Relaxed crystal structures

KNiIO6 (P312), relaxed in r2SCAN:
{"group": "P312", "cell": {"a": 4.953, "c": 6.076}, "sites": [["K", "1a", 0, 0, 0], ["Ni", "1d", "1/3", "2/3", 0.5], ["I", "1f", "2/3", "1/3", 0.5], ["O", "6l", 0.0028, 0.3768, 0.6733]]}

KLiGeF6 (P312), relaxed in r2SCAN:
{"group": "P312", "cell": {"a": 5.108, "c": 5.703}, "sites": [["K", "1a", 0, 0, 0], ["Ge", "1d", "1/3", "2/3", 0.5], ["Li", "1f", "2/3", "1/3", 0.5], ["F", "6l", 0.0321, 0.3894, 0.681]]}

LiCaAlF6 (P312), relaxed in r2SCAN:
{"group": "P312", "cell": {"a": 4.98, "c": 4.835}, "sites": [["Ca", "1a", 0, 0, 0], ["Al", "1d", "1/3", "2/3", 0.5], ["Li", "1f", "2/3", "1/3", 0.5], ["F", "6l", 0.0277, 0.3751, 0.7128]]}

KLiSiF6 (P312), relaxed in r2SCAN:
{"group": "P312", "cell": {"a": 4.995, "c": 5.635}, "sites": [["K", "1a", 0, 0, 0], ["Si", "1d", "1/3", "2/3", 0.5], ["Li", "1f", "2/3", "1/3", 0.5], ["F", "6l", 0.0473, 0.3972, 0.6729]]}

Li2SiF6 (P312), relaxed in r2SCAN:
{"group": "P312", "cell": {"a": 4.793, "c": 4.386}, "sites": [["Li", "1a", 0, 0, 0], ["Si", "1d", "1/3", "2/3", 0.5], ["Li", "1f", "2/3", "1/3", 0.5], ["F", "6l", 0.0413, 0.3766, 0.7201]]}

LiMgAlF6 (P312), relaxed in r2SCAN:
{"group": "P312", "cell": {"a": 4.808, "c": 4.385}, "sites": [["Mg", "1a", 0, 0, 0], ["Al", "1d", "1/3", "2/3", 0.5], ["Li", "1f", "2/3", "1/3", 0.5], ["F", "6l", 0.0248, 0.3535, 0.7329]]}

LiBeAlF6 (P312), relaxed in r2SCAN:
{"group": "P312", "cell": {"a": 4.605, "c": 4.1}, "sites": [["Be", "1a", 0, 0, 0], ["Al", "1d", "1/3", "2/3", 0.5], ["Li", "1f", "2/3", "1/3", 0.5], ["F", "6l", 0.0198, 0.33, 0.7504]]}
